Relaxed point defects in MgCuAl2 (Cmcm)

Each is one defect in a periodic cell, named by the atoms that it adds and removes. Nearby atoms may have rearranged, and its site needn't be the most stable one. Unless it was free, the lattice is the bulk crystal's, which may come from another functional.

One interstitial H atom (Al8Cu4HMg4), relaxed in r2SCAN with the lattice free:
17
Lattice="6.0072 -4.6401 0.0002 -8.0094 0.0004 -0.0003 12.0137 -0.0005 -7.0885" pbc="T T T"
H 11.31 -4.63 -7.012
Al 6.075 -1.504 -6.604
Al 10.069 -1.352 -6.642
Cu 8.061 -2.036 -5.258
Mg 6.084 -4.067 -5.184
Mg 10.042 -4.046 -5.234
Cu 4.037 -2.06 -5.228
Al 2.056 -1.354 -3.872
Al 6.038 -1.338 -3.893
Al 4.035 -3.299 -3.088
Al 8.058 -3.298 -3.09
Mg 0.028 -0.564 -1.802
Cu 2.049 -2.62 -1.706
Cu 6.039 -2.574 -1.749
Mg -3.932 -0.615 -1.721
Al 0.042 -3.124 -0.36
Al 4.086 -3.316 -0.339
